Relaxed structures: Fd-3m NdMg2(110) on F-43m BAs(110)

1 cell of NdMg2(110) on 3 of BAs(110), with [1-10] along [1-1-2]; the film is strained by −4.3% and −4.3% in the plane and +3.8% along its normal. The learned potential PET-MAD placed the film on the substrate, for up to three pairs of terminations. DFT then relaxed up to 6 Å on each side of the interface, with the rest of the substrate held and the rest of the film rigid, and the same atoms of each slab alone.

The interface (42 As, 42 B, 16 Mg and 8 Nd atoms), relaxed in r2SCAN+rVV10:
108
Lattice="3.3803 4.7805 0 -6.7606 4.7805 0 0 0 50.4" pbc="T T F"
As -0.003 1.116 7.586
As -3.384 5.897 7.586
As -0.003 5.897 7.586
B -1.693 2.119 8.113
B -5.073 6.899 8.113
B -1.693 6.899 8.113
As -5.071 3.611 9.427
As -1.69 3.611 9.427
As 1.69 3.611 9.427
B -3.381 4.776 9.412
B -0.001 4.776 9.412
B -3.381 9.556 9.412
As 0.003 1.188 11.113
B -1.688 2.383 11.13
As -3.378 5.969 11.113
As 0.003 5.969 11.113
B -5.068 7.164 11.13
B -1.688 7.164 11.13
B 0 0 12.805
As -5.07 3.585 12.805
As -1.69 3.585 12.805
As 1.69 3.585 12.805
B -3.38 4.78 12.805
B 0 4.78 12.805
As 0 1.195 14.495
B -1.69 2.39 14.495
B 1.69 2.39 14.495
As -3.38 5.976 14.495
As 0 5.976 14.495
B -1.69 7.171 14.495
B 0 0 16.186
As -5.07 3.585 16.186
As -1.69 3.585 16.186
As 1.69 3.585 16.186
B -3.38 4.78 16.186
B 0 4.78 16.186
As 0 1.195 17.876
B -1.69 2.39 17.876
B 1.69 2.39 17.876
As -3.38 5.976 17.876
As 0 5.976 17.876
B -1.69 7.171 17.876
B 0 0 19.566
As -5.07 3.585 19.566
As -1.69 3.585 19.566
As 1.69 3.585 19.566
B -3.38 4.78 19.566
B 0 4.78 19.566
As 0 1.195 21.256
B -1.69 2.39 21.256
B 1.69 2.39 21.256
As -3.38 5.976 21.256
As 0 5.976 21.256
B -1.69 7.171 21.256
B 0 0 22.946
As -5.07 3.585 22.946
As -1.69 3.585 22.946
As 1.69 3.585 22.946
B -3.38 4.78 22.946
B 0 4.78 22.946
As 0 1.195 24.636
B -1.69 2.39 24.636
B 1.69 2.39 24.636
As -3.38 5.976 24.636
As 0 5.976 24.636
B -1.69 7.171 24.636
As -5.069 3.594 26.316
As -1.694 3.593 26.321
As 1.685 3.574 26.33
B -3.375 4.777 26.311
B 0.002 4.774 26.33
B 3.368 4.772 26.319
As -0.03 1.183 28.016
B -1.692 2.396 27.991
As -3.372 5.971 28.001
As 0.01 5.964 28.049
B -5.082 7.121 27.983
B -1.688 7.169 27.988
As -5.096 3.666 29.643
As 1.732 3.449 29.726
B 0.062 4.74 29.744
B -3.388 4.83 29.712
B 3.318 4.808 29.715
As -1.727 3.54 29.761
Mg -1.599 1.139 31.262
Nd -1.663 6.145 31.356
Nd -5.043 5.521 31.781
Mg 0.099 3.55 31.875
Mg -2.504 3.369 33.27
Mg -4.07 8.342 33.32
Nd 0.01 1.744 34.798
Nd 0.181 5.176 34.825
Mg -3.251 5.84 34.768
Mg -1.584 8.232 34.793
Mg -2.434 3.451 36.407
Mg -4.118 8.22 36.411
Mg 0.107 3.444 37.977
Nd -4.899 5.183 37.978
Mg 1.796 5.837 37.977
Nd -1.65 6.492 37.978
Mg -2.416 3.434 39.572
Mg -4.134 8.237 39.566
Mg -1.585 8.22 41.149
Nd 0.033 1.719 41.162
Nd 0.173 5.171 41.162
Mg -3.281 5.833 41.153
Mg -2.396 3.406 42.752
Mg -4.158 8.262 42.752

The strained slab of Fd-3m NdMg2(110) alone (16 Mg and 8 Nd atoms), relaxed in r2SCAN+rVV10:
24
Lattice="3.3803 4.7805 0 -6.7606 4.7805 0 0 0 25.6" pbc="T T F"
Mg 0.067 3.511 7.223
Mg 1.757 5.902 7.222
Nd -4.969 5.276 7.445
Nd -1.659 6.525 7.447
Mg -2.475 3.518 8.803
Mg -4.151 8.285 8.802
Nd 0.03 1.743 10.361
Nd 0.108 5.28 10.363
Mg -3.311 5.903 10.421
Mg -1.622 8.293 10.421
Mg -2.455 3.509 12.001
Mg -4.169 8.3 12
Mg 0.07 3.513 13.584
Nd -4.937 5.251 13.585
Mg 1.759 5.905 13.584
Nd -1.688 6.56 13.585
Mg -2.454 3.503 15.179
Mg -4.172 8.306 15.173
Nd -0.005 1.788 16.769
Nd 0.135 5.24 16.769
Mg -3.319 5.902 16.76
Mg -1.623 8.289 16.756
Mg -2.434 3.475 18.359
Mg -4.196 8.331 18.359

The interface (42 As, 42 B, 16 Mg and 8 Nd atoms), relaxed in r2SCAN+rVV10:
108
Lattice="3.3803 4.7805 0 -6.7606 4.7805 0 0 0 48" pbc="T T F"
As -0.003 1.116 6.942
As -3.384 5.897 6.942
As -0.003 5.897 6.942
B -1.693 2.119 7.468
B -5.073 6.899 7.468
B -1.693 6.899 7.468
As -5.071 3.611 8.783
As -1.69 3.611 8.783
As 1.69 3.611 8.783
B -3.381 4.776 8.768
B -0.001 4.776 8.768
B -3.381 9.556 8.768
As 0.003 1.188 10.469
B -1.688 2.383 10.486
As -3.378 5.969 10.469
As 0.003 5.969 10.469
B -5.068 7.164 10.486
B -1.688 7.164 10.486
B 0 0 12.161
As -5.07 3.585 12.161
As -1.69 3.585 12.161
As 1.69 3.585 12.161
B -3.38 4.78 12.161
B 0 4.78 12.161
As 0 1.195 13.851
B -1.69 2.39 13.851
B 1.69 2.39 13.851
As -3.38 5.976 13.851
As 0 5.976 13.851
B -1.69 7.171 13.851
B 0 0 15.541
As -5.07 3.585 15.541
As -1.69 3.585 15.541
As 1.69 3.585 15.541
B -3.38 4.78 15.541
B 0 4.78 15.541
As 0 1.195 17.232
B -1.69 2.39 17.232
B 1.69 2.39 17.232
As -3.38 5.976 17.232
As 0 5.976 17.232
B -1.69 7.171 17.232
B 0 0 18.922
As -5.07 3.585 18.922
As -1.69 3.585 18.922
As 1.69 3.585 18.922
B -3.38 4.78 18.922
B 0 4.78 18.922
As 0 1.195 20.612
B -1.69 2.39 20.612
B 1.69 2.39 20.612
As -3.38 5.976 20.612
As 0 5.976 20.612
B -1.69 7.171 20.612
B 0 0 22.302
As -5.07 3.585 22.302
As -1.69 3.585 22.302
As 1.69 3.585 22.302
B -3.38 4.78 22.302
B 0 4.78 22.302
As 0 1.195 23.992
B -1.69 2.39 23.992
B 1.69 2.39 23.992
As -3.38 5.976 23.992
As 0 5.976 23.992
B -1.69 7.171 23.992
As -1.685 3.593 25.681
As 1.687 3.585 25.688
B -3.386 4.774 25.678
B 0.008 4.78 25.679
B 3.377 4.775 25.676
As -1.694 8.362 25.668
B -1.69 7.146 27.324
As 0.003 1.174 27.383
B -1.675 2.388 27.352
B 1.674 2.383 27.366
As -3.399 5.971 27.374
As 0.013 5.979 27.376
As -1.69 8.342 29.013
As 1.692 3.539 29.126
As -1.688 3.627 29.057
B -6.718 4.755 29.083
B -3.443 4.785 29.069
B 0.019 4.865 29.113
Mg -1.406 1.317 30.281
Mg -1.958 6.08 30.294
Mg -5.092 6.06 30.819
Mg -3.405 8.594 31.642
Nd -3.379 3.359 31.659
Nd -0.003 4.114 31.803
Mg -0.946 1.325 33.228
Mg -2.53 6.193 33.199
Nd -5.134 4.452 34.692
Nd 1.703 3.117 34.8
Mg -1.744 3.773 34.811
Mg -0.051 6.161 34.806
Mg -0.891 1.388 36.336
Mg -2.572 6.169 36.343
Mg -5.112 6.165 37.923
Mg -3.426 8.56 37.926
Nd -3.382 3.143 37.969
Nd -0.084 4.413 37.964
Mg -0.865 1.377 39.544
Mg -2.594 6.176 39.532
Nd 1.719 3.126 40.98
Nd -5.176 4.415 40.964
Mg -1.738 3.776 41.095
Mg -0.038 6.16 41.087

The strained slab of Fd-3m NdMg2(110) alone (16 Mg and 8 Nd atoms), relaxed in r2SCAN+rVV10:
24
Lattice="3.3803 4.7805 0 -6.7606 4.7805 0 0 0 25.6" pbc="T T F"
Mg -1.157 1.512 7.223
Mg -2.377 5.963 7.222
Mg -5.146 6.129 8.726
Mg -3.456 8.519 8.726
Nd -3.422 3.117 8.996
Nd -0.11 4.359 8.995
Mg -0.902 1.335 10.44
Mg -2.629 6.143 10.441
Nd 1.675 3.099 12.015
Mg -1.766 3.74 12.043
Nd -5.203 4.381 12.012
Mg -0.075 6.13 12.041
Mg -0.922 1.35 13.602
Mg -2.603 6.13 13.61
Nd -3.413 3.104 15.235
Nd -0.116 4.374 15.23
Mg -5.143 6.127 15.189
Mg -3.457 8.521 15.192
Mg -0.896 1.338 16.81
Mg -2.625 6.137 16.798
Nd 1.688 3.087 18.246
Nd -5.207 4.376 18.23
Mg -1.769 3.738 18.361
Mg -0.069 6.121 18.354

The interface (42 As, 42 B, 16 Mg and 8 Nd atoms), relaxed in r2SCAN+rVV10:
108
Lattice="3.3803 4.7805 0 -6.7606 4.7805 0 0 0 50.4" pbc="T T F"
As -0.003 1.116 7.436
As -3.384 5.897 7.436
As -0.003 5.897 7.436
B -1.693 2.119 7.963
B -5.073 6.899 7.963
B -1.693 6.899 7.963
As -5.071 3.611 9.277
As -1.69 3.611 9.277
As 1.69 3.611 9.277
B -3.381 4.776 9.262
B -0.001 4.776 9.262
B -3.381 9.556 9.262
As 0.003 1.188 10.963
B -1.688 2.383 10.98
As -3.378 5.969 10.963
As 0.003 5.969 10.963
B -5.068 7.164 10.98
B -1.688 7.164 10.98
B 0 0 12.656
As -5.07 3.585 12.656
As -1.69 3.585 12.656
As 1.69 3.585 12.656
B -3.38 4.78 12.656
B 0 4.78 12.656
As 0 1.195 14.346
B -1.69 2.39 14.346
B 1.69 2.39 14.346
As -3.38 5.976 14.346
As 0 5.976 14.346
B -1.69 7.171 14.346
B 0 0 16.036
As -5.07 3.585 16.036
As -1.69 3.585 16.036
As 1.69 3.585 16.036
B -3.38 4.78 16.036
B 0 4.78 16.036
As 0 1.195 17.726
B -1.69 2.39 17.726
B 1.69 2.39 17.726
As -3.38 5.976 17.726
As 0 5.976 17.726
B -1.69 7.171 17.726
B 0 0 19.416
As -5.07 3.585 19.416
As -1.69 3.585 19.416
As 1.69 3.585 19.416
B -3.38 4.78 19.416
B 0 4.78 19.416
As 0 1.195 21.106
B -1.69 2.39 21.106
B 1.69 2.39 21.106
As -3.38 5.976 21.106
As 0 5.976 21.106
B -1.69 7.171 21.106
B 0 0 22.796
As -5.07 3.585 22.796
As -1.69 3.585 22.796
As 1.69 3.585 22.796
B -3.38 4.78 22.796
B 0 4.78 22.796
As 0 1.195 24.487
B -1.69 2.39 24.487
B 1.69 2.39 24.487
As -3.38 5.976 24.487
As 0 5.976 24.487
B -1.69 7.171 24.487
As -5.06 3.603 26.176
As -1.692 3.585 26.169
As 1.682 3.571 26.172
B -3.365 4.793 26.178
B -0.005 4.773 26.164
B 3.371 4.77 26.187
B -1.694 2.373 27.837
B -5.084 7.123 27.828
As -0.023 1.17 27.904
As -3.359 6.008 27.869
As 0.002 5.97 27.855
B -1.667 7.219 27.874
As 1.665 3.479 29.526
B 0.065 4.727 29.517
As -1.7 3.533 29.563
As -5.067 3.741 29.571
B 3.292 4.783 29.617
B -3.328 4.92 29.602
Mg -1.386 6.102 30.583
Mg -1.64 1.182 31.171
Mg -0.033 3.686 31.862
Nd -3.534 7.797 31.94
Nd -3.441 4.088 32.16
Mg 0.648 1.173 33.449
Mg -0.983 5.962 33.548
Nd -1.776 2.93 34.992
Nd 1.452 4.2 35.053
Mg -3.57 5.971 35.089
Mg -1.891 8.372 35.08
Mg 0.649 1.203 36.619
Mg -1.044 5.992 36.627
Mg -0.203 3.6 38.22
Nd -3.642 4.237 38.239
Mg 1.489 5.983 38.224
Nd -3.506 7.733 38.222
Mg 0.616 1.234 39.817
Mg -1.045 5.981 39.823
Nd -1.859 2.959 41.327
Nd 1.375 4.278 41.407
Mg -3.581 5.997 41.406
Mg -1.917 8.374 41.398
Mg 0.556 1.266 42.927

The strained slab of Fd-3m NdMg2(110) alone (16 Mg and 8 Nd atoms), relaxed in r2SCAN+rVV10:
24
Lattice="3.3803 4.7805 0 -6.7606 4.7805 0 0 0 25.6" pbc="T T F"
Mg -1.134 6.061 6.493
Mg -0.189 3.587 8.005
Mg 1.514 5.996 8.004
Nd -3.682 4.279 8.115
Nd -3.52 7.745 8.14
Mg 0.638 1.223 9.598
Mg -1.05 6.004 9.644
Nd -1.848 2.985 11.188
Nd 1.448 4.237 11.194
Mg -3.582 6.002 11.206
Mg -1.891 8.394 11.205
Mg 0.651 1.217 12.791
Mg -1.042 6.006 12.798
Mg -0.201 3.614 14.391
Nd -3.64 4.25 14.41
Mg 1.491 5.997 14.395
Nd -3.504 7.747 14.394
Mg 0.617 1.248 15.989
Mg -1.044 5.994 15.995
Nd -1.858 2.973 17.498
Nd 1.376 4.292 17.578
Mg -3.58 6.011 17.578
Mg -1.915 8.388 17.57
Mg 0.558 1.28 19.098
